Relaxed structures: amorphous SiO2/HfO2 with an oxide layer of 50% Ba and 50% Gd

Each slab has the added oxide between SiO2 below and HfO2 above. Learned potentials melted, quenched and relaxed it. DFT then relaxed only its middle, for up to 12 steps.

A slab (Ba4Gd4Hf24O106Si24), relaxed in r2SCAN:
162
Lattice="10.5 0 0 0 10.5 0 0 0 30" pbc="T T F"
O 6.974 1.133 5.464
O 4.211 0.313 5.645
O 1.548 0.157 5.688
O 9.504 0.503 5.654
O 8.792 3.213 5.654
Si 8.408 1.641 6.053
O 10.424 8.464 6.182
Si 5.689 0.572 6.315
O 9.564 5.928 6.302
Si 0.152 10.073 6.348
Si 2.854 0.858 6.36
O 3.076 2.492 6.435
Si 8.686 4.574 6.599
O 7.142 5.053 6.581
O 6.045 9.573 6.809
Si 9.586 7.378 7.079
O 4.683 4.481 7.197
O 8.088 7.968 7.178
O 5.433 1.809 7.351
Si 4.251 2.934 7.497
Si 5.97 5.375 7.644
O 8.391 1.663 7.687
O 5.741 6.997 7.723
Si 6.633 8.383 7.722
O 2.651 0.529 7.97
O 0.504 2.255 8.025
O 0.215 10.229 7.983
O 9.149 4.119 8.093
Si 9.465 2.589 8.489
Si 1.196 0.878 8.604
O 10.138 7.206 8.612
O 3.826 2.789 9.037
O 6.43 4.784 9.08
O 6.766 9.087 9.164
O 1.359 0.494 10.109
O 9.304 2.342 10.067
Si 0.082 6.81 10.057
O 0.337 5.215 10.192
O 1.559 7.502 10.315
O 1.65 3.152 10.541
Si 3.279 2.994 10.574
Si 6.419 4.542 10.691
Si 7.226 9.617 10.694
O 6.521 0.591 10.834
O 8.039 4.452 11.048
O 9.421 7.191 11.031
O 8.892 9.812 11.032
O 5.839 3.04 11.072
O 3.647 4.433 11.308
Si 8.853 3.105 11.406
Si 0.84 4.265 11.358
Si 2.049 0.477 11.535
O 3.252 1.611 11.538
O 5.946 5.695 11.675
Si 1.994 8.081 11.743
O 6.584 8.713 11.848
O 2.826 9.524 11.792
Si 6.459 1.767 11.915
O 10.164 3.548 12.244
Gd 7.757 6.905 12.212
Si 9.939 9.657 12.334
O 0.62 0.448 12.375
O 7.99 2.159 12.358
O 3.099 7.046 12.429
O 0.611 8.444 12.501
O 1.55 5.031 12.608
Si 3.181 5.362 12.617
O 5.738 1.563 13.325
O 9.12 9.66 13.684
O 8.577 5.974 13.92
O 3.808 4.913 13.994
Gd 4.07 9.008 14.033
Gd 10.282 4.928 14.736
Ba 6.302 5.284 14.742
O 2.401 10.27 14.803
Ba 0.069 1.049 14.853
Si 5.795 1.646 14.989
O 5.595 7.946 15.211
O 4.913 0.337 15.353
O 5.127 3.019 15.515
O 2.995 7.759 15.456
O 2.368 2.442 15.559
O 9.399 3.193 15.579
O 7.258 1.474 15.66
O 1.726 5.276 15.86
Hf 3.276 4.093 15.98
Ba 7.854 9.155 16.123
Hf 3.08 0.662 16.333
O 9.794 6.154 16.496
O 0.078 9.357 16.631
Gd 1.212 7.375 16.677
O 4.704 5.566 16.898
Hf 4.444 7.756 16.915
O 7.362 4.549 17.003
Hf 8.281 2.634 17.083
O 3.707 9.601 17.477
O 9.295 0.906 17.579
O 1.492 0.793 17.669
Si 0.109 10.447 17.848
O 6.117 8.168 17.91
O 3.619 3.288 18.006
Hf 8.707 5.753 18.131
Hf 5.697 4.533 18.31
O 2.823 7.127 18.26
O 9.447 3.722 18.438
O 9.007 7.771 18.36
O 6.574 2.615 18.489
O 6.854 5.94 19.125
O 0.194 9.712 19.303
O 6.575 10.186 19.743
O 9.845 5.808 19.84
Hf 6.469 8.148 19.827
Hf 3.12 3.321 19.95
O 4.377 4.926 19.915
O 1.728 4.826 19.972
Ba 2.805 10.099 19.961
Hf 3.004 6.442 20.077
Hf 9.985 7.949 20.066
Hf 6.652 1.561 20.177
Hf 10.323 3.848 20.214
O 4.701 2.1 20.615
O 1.329 2.409 20.567
O 4.65 7.671 20.568
O 8.41 2.367 20.687
O 1.425 7.587 20.673
O 8.182 7.808 20.785
O 3.044 3.711 22.308
O 6.555 3.709 22.311
O 10.052 3.711 22.311
O 3.047 8.959 22.303
O 6.556 8.959 22.305
O 10.05 8.96 22.304
O 3.046 1.182 22.503
O 6.552 1.181 22.5
O 10.048 1.183 22.505
O 3.05 6.431 22.503
O 6.548 6.429 22.499
O 10.047 6.43 22.503
Hf 1.297 2.298 22.794
Hf 4.799 2.296 22.787
Hf 8.3 2.3 22.792
Hf 1.298 7.545 22.785
Hf 4.8 7.546 22.788
Hf 8.299 7.547 22.786
Hf 3.047 4.959 23.895
Hf 6.548 4.962 23.894
Hf 10.048 4.96 23.897
Hf 3.047 10.207 23.89
Hf 6.551 10.21 23.89
Hf 10.048 10.207 23.891
O 1.297 0.853 24.32
O 4.799 0.855 24.312
O 8.298 0.857 24.319
O 1.3 3.664 24.27
O 4.795 3.664 24.258
O 8.303 3.665 24.269
O 1.297 6.107 24.318
O 4.8 6.107 24.32
O 8.295 6.108 24.317
O 1.301 8.91 24.26
O 4.8 8.914 24.258
O 8.302 8.914 24.261

A slab (Ba4Gd4Hf24O106Si24), relaxed in r2SCAN:
162
Lattice="10.5 0 0 0 10.5 0 0 0 30" pbc="T T F"
O 3.003 5.303 5.489
O 2.218 7.992 5.522
O 0.328 6.162 5.722
O 0.389 10.054 5.759
O 3.948 2.685 6.043
Si 1.937 6.441 6.027
O 3.007 0.001 6.052
O 8.006 0.011 6.18
O 9.13 8.247 6.248
Si 4.059 4.326 6.335
O 5.602 4.932 6.269
Si 1.809 9.397 6.285
O 8.254 5.712 6.487
Si 9.46 9.825 6.543
Si 9.542 6.713 6.6
Si 3.913 1.186 6.762
O 5.473 0.71 6.918
Si 6.841 5.403 7.266
Si 6.946 0.243 7.423
O 2.064 6.485 7.652
O 3.537 4.511 7.816
O 1.465 8.93 7.847
O 9.767 10.467 8.033
O 6.519 6.773 8.09
O 10.076 6.903 8.127
O 3.166 1.264 8.207
O 7.048 4.171 8.322
O 6.835 9.361 8.294
O 7.665 1.368 8.375
Si 1.074 7.456 8.488
Si 9.141 1.09 9.049
Si 6.793 7.977 9.149
O 10.055 2.446 9.285
Si 3.462 4.762 9.382
Si 3.18 0.43 9.668
O 3.412 6.381 9.683
O 3.426 9.261 9.672
O 2.198 3.811 9.837
Si 6.511 4.156 9.896
O 4.908 4.393 9.98
O 1.015 7.385 10.099
Si 0.614 3.372 10.151
O 10.465 4.857 10.208
O 8.02 7.742 10.158
O 5.515 7.935 10.181
O 1.72 0.592 10.33
Si 3.895 7.809 10.277
O 4.392 1.09 10.51
O 9.502 0.495 10.57
O 6.668 2.711 10.57
O 7.327 5.28 10.772
Si 0.414 6.18 11.027
Si 0.463 0.858 11.372
Si 5.616 1.758 11.424
Si 8.002 6.633 11.365
O 0.562 2.538 11.548
O 9.558 6.541 11.819
O 3.475 7.647 11.857
O 6.507 0.575 11.973
O 1.552 5.816 12.108
O 4.847 2.707 12.503
O 7.25 7.146 12.707
O 0.498 0.185 12.789
O 4.014 5.202 12.826
Si 2.925 6.402 12.83
Ba 5.29 9.18 13.039
Si 4.215 3.739 13.601
Ba 8.52 0.608 13.686
O 2.823 3.242 14.215
O 2.524 6.928 14.258
Ba 0.368 4.584 14.45
Si 7.524 7.152 14.367
O 5.774 0.612 14.652
O 5.351 3.914 14.784
O 8.966 6.611 14.789
O 7.315 8.686 14.846
O 9.401 2.606 15.049
O 6.307 6.296 14.982
Ba 2.795 0.911 15.264
O 4.367 8.848 15.573
Si 5.783 5.048 15.872
Hf 5.94 9.999 16.158
Gd 2.756 7.591 16.372
O 0.804 6.259 16.562
Gd 9.765 7.769 16.557
O 0.932 9.317 16.643
O 7.855 0.126 16.724
O 4.454 5.555 16.694
Gd 8.276 2.485 16.808
O 6.975 4.512 16.873
O 4.543 0.646 17.079
O 9.296 3.856 18.325
O 9.47 9.099 18.442
O 2.294 1.187 18.526
O 9.665 1.183 18.481
O 6.741 1.673 18.476
O 9.282 6.519 18.49
O 2.685 6.652 18.508
O 2.724 9.189 18.467
O 6.017 9.482 18.526
Hf 0.799 10.2 18.514
Gd 0.807 5.225 18.621
O 6.141 6.638 18.607
Hf 4.334 5.421 18.729
Hf 7.888 10.427 18.794
Hf 4.163 0.018 18.863
Hf 7.678 5.154 18.928
O 2.948 3.991 18.98
O 5.759 4.178 19.323
Hf 2.333 2.443 20.105
Hf 9.59 2.509 20.072
Hf 9.521 7.78 20.104
Hf 2.585 7.869 20.124
Hf 6.062 7.942 20.116
O 0.812 8.944 20.106
Hf 6.293 2.503 20.171
O 0.714 3.63 20.198
O 7.815 8.949 20.299
O 4.34 1.476 20.383
O 7.932 3.709 20.395
O 4.318 9.02 20.395
O 4.295 6.441 20.549
O 0.792 6.48 20.508
O 0.76 1.135 20.597
O 7.901 1.114 20.601
O 7.821 6.415 20.585
O 2.568 2.331 22.228
O 6.065 2.331 22.224
O 9.566 2.333 22.225
O 2.568 7.578 22.211
O 6.072 7.582 22.21
O 9.575 7.579 22.209
O 2.572 5.049 22.411
O 6.07 5.052 22.403
O 9.57 5.051 22.409
O 2.57 10.303 22.415
O 6.069 10.305 22.419
O 9.571 10.305 22.413
Hf 0.82 0.92 22.707
Hf 4.319 0.92 22.711
Hf 7.821 0.92 22.708
Hf 0.822 6.166 22.691
Hf 4.32 6.168 22.69
Hf 7.821 6.169 22.689
Hf 2.571 3.584 23.809
Hf 6.069 3.587 23.804
Hf 9.568 3.585 23.807
Hf 2.57 8.827 23.799
Hf 6.071 8.829 23.8
Hf 9.572 8.828 23.796
O 0.816 2.286 24.181
O 4.321 2.289 24.184
O 7.818 2.291 24.18
O 0.82 4.729 24.225
O 4.321 4.733 24.225
O 7.817 4.735 24.223
O 0.82 7.53 24.167
O 4.324 7.535 24.162
O 7.823 7.536 24.162
O 0.82 9.973 24.228
O 4.317 9.976 24.234
O 7.823 9.977 24.229

A slab (Ba4Gd4Hf24O106Si24), relaxed in r2SCAN:
162
Lattice="10.5 0 0 0 10.5 0 0 0 29" pbc="T T F"
O 5.545 3.432 5.129
O 0.218 3.483 5.124
O 7.656 1.917 5.198
O 2.867 2.865 5.163
O 0.972 0.906 5.261
O 0.403 8.743 5.318
O 8.999 10.304 5.317
O 10.279 6.094 5.435
O 8.203 4.44 5.534
Si 1.363 2.436 5.651
Si 7.058 3.302 5.746
O 2.228 7.192 5.847
Si 0.024 10.211 5.839
Si 9.795 4.607 5.885
Si 4.264 2.882 6.009
Si 7.805 0.562 6.063
Si 0.621 7.326 6.058
O 6.435 10.212 6.059
O 4.045 9.175 6.308
O 4.459 1.349 6.537
Si 5.028 10.358 6.841
Si 3.308 7.849 6.856
O 4.31 6.599 7.146
O 1.403 2.57 7.273
O 6.815 3.069 7.317
O 4.238 3.925 7.266
O 10.083 4.404 7.496
O 0.079 10.281 7.477
O 8.265 0.832 7.608
O 0.199 7.421 7.643
O 2.075 5.135 7.678
Si 3.682 5.298 7.9
Si 1.043 3.939 8.073
O 2.537 8.238 8.245
O 5.268 10.115 8.42
Si 9.358 0.05 8.529
Si 7.068 3.282 8.914
Si 1.145 7.772 8.921
O 7.234 4.876 9.174
O 8.461 9.404 9.225
O 4.332 5.527 9.392
O 8.512 2.795 9.494
O 10.153 0.952 9.644
O 0.699 3.517 9.603
O 5.814 2.604 9.695
O 8.721 6.866 9.911
O 5.47 8.072 9.877
O 0.238 8.721 9.864
Si 4.807 9.577 9.912
Si 9.956 2.499 10.136
O 1.788 6.828 10.123
Si 9.144 8.379 10.299
Si 5.084 6.572 10.423
Si 7.854 5.605 10.495
O 3.288 9.159 10.534
O 5.23 0.3 10.883
Si 5.531 1.907 11.178
O 6.433 6.112 11.188
Si 2.716 7.748 11.198
O 8.666 4.873 11.649
O 3.968 6.791 11.58
O 10.184 2.526 11.716
O 9.011 8.698 11.83
O 6.819 2.164 12.041
O 4.222 2.577 11.976
Ba 0.537 10.428 12.276
Ba 1.043 4.8 12.364
O 1.865 7.948 12.508
Gd 8.454 2.899 13.167
O 8.998 0.696 13.566
Si 4.161 3.008 13.595
Ba 7.78 7.338 13.578
O 4.525 4.56 13.898
O 2.562 2.803 14.149
O 9.638 4.419 14.335
O 5.021 2.001 14.471
O 1.083 9.463 14.489
O 1.423 6.02 14.573
Hf 2.174 7.867 14.622
O 6.8 9.862 14.714
Si 8.024 0.453 14.812
O 4.139 8.025 14.989
O 7.511 1.973 15.156
O 9.24 6.99 15.585
Si 2.309 2.583 15.795
Hf 10.459 5.353 15.773
Gd 4.824 5.612 15.821
O 6.487 7.239 15.977
Hf 5.5 9.101 16.099
O 8.873 10.463 16.111
O 2.05 1.051 16.234
Hf 5.841 2.238 16.307
O 1.264 3.71 16.354
Gd 0.543 9.954 16.49
O 1.703 7.877 16.569
O 3.7 2.983 16.665
O 6.07 4.144 16.74
O 4.84 0.457 16.813
Hf 8.108 7.319 17.318
O 3.342 5.648 17.555
O 9.47 5.599 17.695
O 4.228 8.706 17.731
O 6.976 9.219 17.678
O 10.071 1.399 17.91
O 9.511 8.793 17.943
O 7.015 1.671 17.958
Hf 8.362 0.299 18.082
Hf 3.363 0.243 18.265
Hf 2.774 7.4 18.32
Hf 2.93 3.8 18.432
O 6.869 6.683 18.701
O 1.718 9.51 18.653
O 2.216 1.819 18.884
O 1.146 4.06 19.237
O 1.124 6.945 19.337
Ba 6.596 4.184 19.448
Hf 0.299 2.157 19.529
Hf 10.219 5.439 19.54
Gd 5.694 8.438 19.52
Hf 0.067 8.715 19.62
O 4.087 3.715 19.904
O 4.246 10.463 19.908
O 9.413 0.06 19.967
O 9.313 3.595 19.999
O 3.923 7.238 19.964
O 9.261 7.176 20.082
O 0.09 1.866 21.658
O 5.339 1.865 21.656
O 0.091 5.367 21.659
O 5.341 5.367 21.658
O 0.091 8.866 21.658
O 5.341 8.866 21.659
O 2.812 1.864 21.852
O 8.062 1.863 21.852
O 2.812 5.362 21.853
O 8.063 5.363 21.854
O 2.813 8.861 21.854
O 8.062 8.863 21.854
Hf 3.925 0.113 22.141
Hf 9.176 0.113 22.14
Hf 3.926 3.612 22.141
Hf 9.178 3.612 22.142
Hf 3.927 7.113 22.143
Hf 9.176 7.114 22.142
Hf 1.34 1.862 23.242
Hf 6.589 1.861 23.242
Hf 1.34 5.361 23.244
Hf 6.591 5.361 23.243
Hf 1.341 8.86 23.243
Hf 6.59 8.861 23.242
O 0.044 0.115 23.615
O 5.294 0.117 23.614
O 0.044 3.615 23.616
O 5.295 3.615 23.613
O 0.044 7.117 23.618
O 5.294 7.116 23.617
O 2.486 0.111 23.664
O 7.736 0.111 23.664
O 2.486 3.611 23.667
O 7.736 3.611 23.666
O 2.485 7.109 23.666
O 7.735 7.111 23.665

A slab (Ba4Gd4Hf24O106Si24), relaxed in r2SCAN:
162
Lattice="10.5 0 0 0 10.5 0 0 0 29" pbc="T T F"
O 1.528 5.65 5.024
O 10.086 7.745 5.123
O 2.357 2.89 5.225
O 7.409 8.107 5.212
O 4.692 8.739 5.165
O 2.846 0.21 5.272
O 0.362 1.265 5.299
O 3.949 4.829 5.649
O 2.122 8.178 5.643
Si 0.961 7.053 5.705
O 8.904 10.155 5.693
Si 1.901 1.433 5.787
Si 2.369 4.428 5.779
Si 8.849 8.543 5.844
O 8.444 2.309 5.924
O 6.804 4.389 5.937
Si 3.306 9.261 5.871
Si 5.981 8.136 5.975
Si 9.491 1.085 6.144
Si 5.364 5.053 6.418
O 5.612 6.641 6.458
Si 8.04 3.655 6.748
O 9.398 4.539 7
O 1.598 4.3 7.234
O 0.579 6.617 7.222
O 6.166 9.104 7.283
O 1.927 1.31 7.42
O 8.875 8.168 7.418
O 3.611 9.394 7.471
O 9.86 1.13 7.732
Si 0.256 5.11 7.738
O 5.057 4.369 7.849
O 7.438 3.297 8.225
Si 4.966 9.235 8.362
Si 0.757 1.27 8.536
Si 6.052 3.715 8.968
Si 9.204 8.048 8.958
O 4.61 7.875 9.25
O 1.168 10.351 9.184
O 0.238 4.962 9.318
O 5.327 2.371 9.376
O 0.282 7.996 9.35
O 5.013 10.379 9.486
O 8.611 6.726 9.706
O 0.82 2.278 9.772
O 8.621 9.353 9.766
O 2.486 6.215 9.981
Si 1.11 9.126 10.14
Si 4.764 1.249 10.347
O 6.334 4.602 10.288
Si 3.583 7.347 10.434
Si 1.246 5.329 10.547
O 3.244 1.651 10.692
O 2.494 8.612 10.774
Si 1.798 2.366 11.133
O 1.896 4.032 11.254
Si 9.053 6.487 11.271
Si 9.026 9.466 11.338
O 0.143 6.156 11.498
O 0.166 9.547 11.461
O 5.746 1.036 11.629
O 7.725 2.797 11.647
O 4.398 6.944 11.72
Si 6.947 4.252 11.779
O 8.194 0.136 12.001
O 8.128 5.412 12.003
O 8.716 7.967 11.998
Si 7.182 1.442 12.369
O 1.294 1.754 12.482
Ba 5.962 8.846 12.65
O 5.912 4.221 12.996
Gd 1.599 8.832 13.335
O 3.718 9.575 13.317
Gd 4.232 5.707 13.805
O 2.268 6.819 13.835
O 7.022 1.434 13.923
O 5.984 7.027 14.334
O 4.155 1.327 14.832
Si 3.589 10.354 14.752
Ba 1.789 2.572 14.937
O 1.944 10.355 14.902
Ba 8.636 6.378 15.011
O 0.333 8.083 15.066
Gd 5.799 2.85 15.222
O 3.867 4.033 15.238
O 0.497 5.228 15.815
Hf 1.739 6.866 15.829
O 7.455 4.286 15.931
O 3.778 6.55 15.915
O 4.294 9.36 15.859
Hf 5.474 7.639 16.15
O 7.293 8.652 16.281
Ba 0.156 9.937 16.909
O 2.201 8.394 17.377
O 5.602 3.28 17.514
O 2.294 0.718 17.592
O 8.502 0.658 17.581
Gd 3.763 4.602 17.613
O 8.919 6.014 17.638
O 5.817 6.066 17.556
O 5.397 0.572 17.74
O 1.567 3.316 17.828
Hf 0.18 4.764 17.786
O 1.875 5.97 17.767
Hf 7.318 4.473 17.891
Hf 7.025 9.852 17.907
O 5.315 8.557 17.986
Hf 3.65 9.784 18.041
O 9.226 3.413 18.113
O 0.088 8.264 19.078
Hf 8.776 1.775 19.229
Hf 2.078 1.87 19.185
Hf 5.42 1.991 19.215
Hf 1.906 7.343 19.237
O 7.461 8.36 19.206
O 3.727 3.081 19.308
Hf 5.48 7.095 19.345
Hf 8.99 7.116 19.329
O 7.151 3.056 19.427
O 0.182 1.054 19.591
O 3.838 5.88 19.601
O 3.523 8.445 19.597
O 3.697 0.57 19.733
O 0.162 5.689 19.695
O 7.177 5.811 19.729
O 7.133 0.525 19.75
O 1.939 1.729 21.364
O 5.44 1.728 21.366
O 8.942 1.73 21.365
O 1.942 6.977 21.363
O 5.441 6.978 21.36
O 8.94 6.98 21.363
O 1.945 4.452 21.559
O 5.443 4.451 21.56
O 8.943 4.453 21.558
O 1.947 9.703 21.561
O 5.443 9.701 21.561
O 8.943 9.703 21.56
Hf 0.195 0.316 21.848
Hf 7.193 0.317 21.85
Hf 0.194 5.566 21.846
Hf 3.693 5.566 21.847
Hf 7.193 5.567 21.846
Hf 3.695 0.316 21.851
Hf 1.943 2.98 22.948
Hf 5.443 2.981 22.95
Hf 8.943 2.981 22.948
Hf 1.944 8.23 22.947
Hf 5.443 8.229 22.948
Hf 8.942 8.23 22.947
O 0.193 1.684 23.32
O 3.691 1.688 23.32
O 7.193 1.688 23.32
O 0.192 6.934 23.318
O 3.695 6.938 23.317
O 7.191 6.937 23.317
O 0.193 4.126 23.371
O 3.693 4.129 23.377
O 7.194 4.128 23.374
O 0.194 9.374 23.371
O 3.694 9.378 23.379
O 7.193 9.378 23.376

A slab (Ba4Gd4Hf24O106Si24), relaxed in r2SCAN:
162
Lattice="10.5 0 0 0 10.5 0 0 0 30" pbc="T T F"
O 2.196 9.582 5.452
O 3.457 1.497 5.591
O 4.907 9.695 5.611
O 2.229 6.995 5.737
O 3.56 4.339 5.835
O 10.252 8.343 5.968
Si 3.481 10.419 6.022
Si 1.383 8.343 6.171
O 7.583 8.795 6.222
Si 3.714 2.834 6.521
Si 2.72 5.62 6.501
O 10.402 2.577 6.732
Si 6.082 9.27 6.687
O 9.355 0.16 6.807
O 1.267 4.969 6.822
Si 9.071 9.065 6.878
O 5.261 2.635 7.042
O 6.335 0.138 7.503
Si 0.986 3.529 7.496
Si 9.438 1.567 7.588
O 2.467 2.821 7.618
O 5.471 8.047 7.551
O 7.912 2.169 7.741
O 3.667 6.087 7.747
O 3.37 10.364 7.663
O 1.453 8.596 7.777
Si 6.341 1.71 7.858
O 9.073 8.654 8.467
Si 4.519 7.212 8.56
Si 2.511 9.425 8.681
O 0.241 3.894 8.869
O 10.253 1.353 8.982
O 9.43 6.233 9.208
O 3.45 8.221 9.271
O 5.929 1.81 9.445
O 5.353 6.451 9.724
Si 9.052 7.687 9.734
O 1.795 10.267 9.839
Si 9.959 4.847 9.914
Si 0.687 0.933 10.213
O 7.55 7.694 10.33
O 8.633 3.98 10.386
O 1.569 2.151 10.776
O 10.082 8.273 10.84
Si 5.726 1.835 11.041
Si 6.342 6.836 10.964
O 0.284 5.28 11.18
O 10.18 0.373 11.336
O 4.143 1.996 11.411
O 6.553 3.037 11.744
O 6.189 0.416 11.75
Si 7.818 4.08 11.786
O 7.024 5.548 11.785
Si 2.672 2.629 11.868
Si 9.951 9.401 12
O 2.65 4.165 12.222
O 5.625 7.547 12.195
O 8.364 9.341 12.468
Ba 3.778 9.72 12.996
Si 7.194 10.379 12.961
O 8.759 3.959 13.087
O 0.477 9.286 13.214
O 2.336 1.8 13.274
Gd 0.262 5.379 13.26
Ba 4.457 5.161 13.566
O 9.408 7.032 13.636
O 7.906 1.105 13.668
Gd 7.314 7.27 13.905
O 6.353 9.502 14.03
O 3.396 7.495 14.052
O 0.535 3.506 14.441
Si 1.921 2.649 14.639
Gd 9.186 2.268 14.822
O 6.746 5.38 14.97
Gd 10.241 8.512 15.117
O 3.055 3.616 15.209
O 1.195 6.645 15.273
Si 2.53 7.584 15.375
O 4.045 0.425 15.496
O 1.334 1.538 15.713
O 7.292 2.846 15.839
O 1.934 9.075 15.814
O 8.235 7.742 15.935
Si 7.024 4.394 16.212
O 9.219 0.154 16.277
Ba 6.363 0.413 16.28
O 3.55 7.175 16.637
Hf 2.653 0.428 16.716
O 8.479 4.781 17.013
O 5.852 4.686 17.316
Ba 1.956 4.593 17.36
Hf 8.474 6.853 17.652
O 3.26 1.911 18.04
Si 3.09 7.859 18.038
O 9.867 8.22 18.064
Hf 9.22 10.074 18.13
O 3.309 9.495 18.172
O 1.615 7.332 18.279
O 7.148 8.063 18.487
O 0.166 2.963 18.689
O 10.037 5.779 18.87
O 0.227 0.283 19.048
O 7.228 2.997 18.953
Hf 9.064 4.038 18.995
O 7.684 0.334 19.085
Hf 5.903 4.545 19.286
O 3.972 7.421 19.315
O 3.827 4.45 19.373
O 7.637 5.642 19.38
Hf 3.636 2.274 19.923
Hf 0.435 7.354 19.925
O 5.085 0.744 20.042
Hf 0.511 1.778 20.303
Hf 7.027 7.43 20.341
Hf 3.723 9.614 20.265
O 2.433 0.718 20.377
Hf 6.971 1.573 20.373
O 1.599 5.936 20.611
O 9.038 2.676 20.73
Hf 3.508 5.957 20.689
O 5.582 5.992 20.701
O 8.99 7.979 20.726
O 1.955 3.099 20.799
O 5.5 3.083 20.776
O 2.017 8.546 20.784
O 5.508 8.682 20.859
O 0.221 4.666 22.41
O 3.721 4.665 22.412
O 7.223 4.667 22.41
O 0.221 9.914 22.392
O 3.718 9.913 22.392
O 7.22 9.914 22.394
O 0.223 2.143 22.601
O 3.726 2.14 22.601
O 7.225 2.143 22.602
O 0.222 7.388 22.593
O 3.723 7.388 22.595
O 7.222 7.388 22.594
Hf 1.974 3.257 22.897
Hf 5.474 3.257 22.897
Hf 8.973 3.259 22.896
Hf 1.972 8.505 22.877
Hf 5.473 8.505 22.877
Hf 8.973 8.504 22.877
Hf 0.223 0.668 23.98
Hf 3.724 0.666 23.98
Hf 7.224 0.668 23.981
Hf 0.222 5.924 23.99
Hf 3.722 5.925 23.991
Hf 7.222 5.925 23.991
O 1.974 9.88 24.345
O 5.471 9.879 24.344
O 8.975 9.877 24.345
O 1.974 1.818 24.416
O 5.475 1.817 24.419
O 8.974 1.817 24.419
O 1.97 4.633 24.365
O 5.472 4.633 24.365
O 8.971 4.633 24.366
O 1.971 7.074 24.41
O 5.472 7.075 24.412
O 8.972 7.074 24.412

A slab (Ba4Gd4Hf24O106Si24), relaxed in r2SCAN:
162
Lattice="10.5 0 0 0 10.5 0 0 0 30" pbc="T T F"
O 2.8 1.732 5.414
O 3.78 4.45 5.507
O 2.109 9.531 5.647
O 5.702 6.305 5.762
O 2.849 6.98 5.839
Si 3.501 2.99 6.197
Si 4.111 5.93 6.158
O 8.087 7.658 6.233
Si 2.239 0.499 6.345
O 0.204 7.961 6.545
Si 1.842 8.138 6.488
O 8.111 5.045 6.635
Si 7.133 6.383 6.635
O 4.866 2.257 6.687
O 9.102 10.183 6.75
O 0.777 1.049 6.772
Si 9.228 8.556 7.002
O 8.94 2.442 7.06
Si 9.775 1.052 7.359
O 2.535 3.349 7.461
O 3.264 0.193 7.626
Si 8.142 3.76 7.66
O 4.159 5.885 7.782
O 6.579 3.515 7.938
O 2.259 8.384 8.057
Si 5.511 2.351 8.161
O 6.653 6.576 8.177
O 4.837 8.443 8.191
Si 3.508 9.333 8.52
Si 5.133 6.892 8.625
O 8.918 8.432 8.593
O 6.283 1.079 8.807
O 9.939 0.973 8.979
Si 2.794 3.078 9.03
O 4.367 2.756 9.23
O 8.663 4.085 9.171
O 2.41 1.638 9.812
O 2.217 4.224 9.949
O 9.691 6.513 10.06
Si 8.88 7.95 10.129
O 3.433 9.75 10.064
O 5.075 6.933 10.234
Si 6.348 0.514 10.321
O 6.167 9.442 10.298
Si 9.244 4.992 10.445
Si 9.434 0.439 10.468
O 9.502 9.335 10.734
Si 3.421 0.742 10.757
O 7.863 0.935 10.814
O 7.52 7.551 10.933
O 10.424 4.059 11.005
O 5.01 1.098 11.095
Si 5.955 8.041 11.121
Si 1.497 3.945 11.4
O 10.37 1.124 11.581
O 8.409 5.25 11.887
O 2.737 0.42 12.194
O 1.722 2.6 12.209
O 2.082 5.162 12.272
O 5.204 8.271 12.504
Si 1.171 0.964 12.653
O 9.431 7.713 12.935
O 0.852 9.649 12.871
Si 8.989 6.171 13.163
Gd 3.062 8.714 13.249
Ba 8.787 2.658 13.329
O 10.35 5.372 13.618
Si 10.005 9.096 13.685
Si 1.575 5.512 13.773
O 8.914 10.281 13.873
O 1.938 7.054 14.022
O 0.921 1.345 14.198
O 7.938 6.167 14.416
O 1.914 4.582 15.009
O 6.683 3.984 15.236
O 10.458 8.778 15.227
O 3.46 9.522 15.183
O 9.089 2.451 15.651
Si 7.106 5.454 15.7
Ba 2.988 2.359 15.775
Gd 10.087 0.509 15.871
Ba 6.309 9.31 16.02
Ba 10.452 6.393 16.115
O 5.848 6.31 16.252
O 5.457 1.36 16.779
Gd 7.323 2.634 16.881
O 8.223 5.437 16.936
Hf 2.679 9.037 16.937
O 1.523 0.349 17.08
O 8.222 0.405 17.088
O 4.417 8.177 17.425
O 1.863 7.327 17.499
Hf 5.048 6.418 18.183
O 2.959 2.197 18.611
O 6.848 7.239 18.649
O 6.421 4.707 18.696
O 10.452 4.662 18.713
O 3.282 5.196 18.767
O 10.02 7.093 18.807
O 3.057 9.929 18.821
Gd 4.948 0.85 18.865
O 6.687 9.833 18.893
O 10.223 9.841 18.882
Hf 8.445 0.446 19.031
Hf 8.343 5.941 19.012
Hf 1.417 6.078 19.055
Hf 1.389 0.831 19.158
O 9.991 1.874 19.189
O 7.21 2.068 19.224
O 4.735 7.481 20.021
Hf 3.226 3.554 20.224
Hf 10.379 3.486 20.331
Hf 6.586 8.502 20.333
O 4.851 2.367 20.413
Hf 6.44 3.605 20.369
O 1.541 7.55 20.387
Hf 10.111 8.511 20.353
Hf 3.236 8.75 20.457
O 1.528 2.344 20.596
O 8.437 4.52 20.623
O 8.35 7.372 20.604
O 1.461 4.843 20.792
O 8.446 9.934 20.838
O 1.46 10.075 20.833
O 4.88 4.794 20.903
O 4.911 9.918 20.866
O 3.177 3.595 22.466
O 6.677 3.594 22.468
O 10.177 3.596 22.469
O 3.178 8.844 22.466
O 6.677 8.844 22.467
O 10.176 8.845 22.466
O 3.177 0.871 22.662
O 6.678 0.872 22.664
O 10.177 0.872 22.663
O 3.177 6.122 22.664
O 6.679 6.121 22.663
O 10.178 6.123 22.66
Hf 1.426 10.259 22.948
Hf 1.427 5.009 22.951
Hf 4.927 5.009 22.951
Hf 8.428 5.009 22.951
Hf 4.927 10.258 22.951
Hf 8.426 10.26 22.951
Hf 3.178 2.345 24.049
Hf 10.178 7.594 24.049
Hf 6.677 2.346 24.052
Hf 10.178 2.345 24.052
Hf 3.178 7.595 24.051
Hf 6.679 7.594 24.05
O 1.43 3.639 24.423
O 4.923 3.64 24.424
O 8.424 3.641 24.426
O 1.425 8.889 24.422
O 4.927 8.889 24.424
O 8.426 8.889 24.424
O 1.426 1.198 24.474
O 4.927 1.199 24.475
O 8.428 1.2 24.476
O 1.426 6.449 24.476
O 4.928 6.449 24.476
O 8.43 6.448 24.476
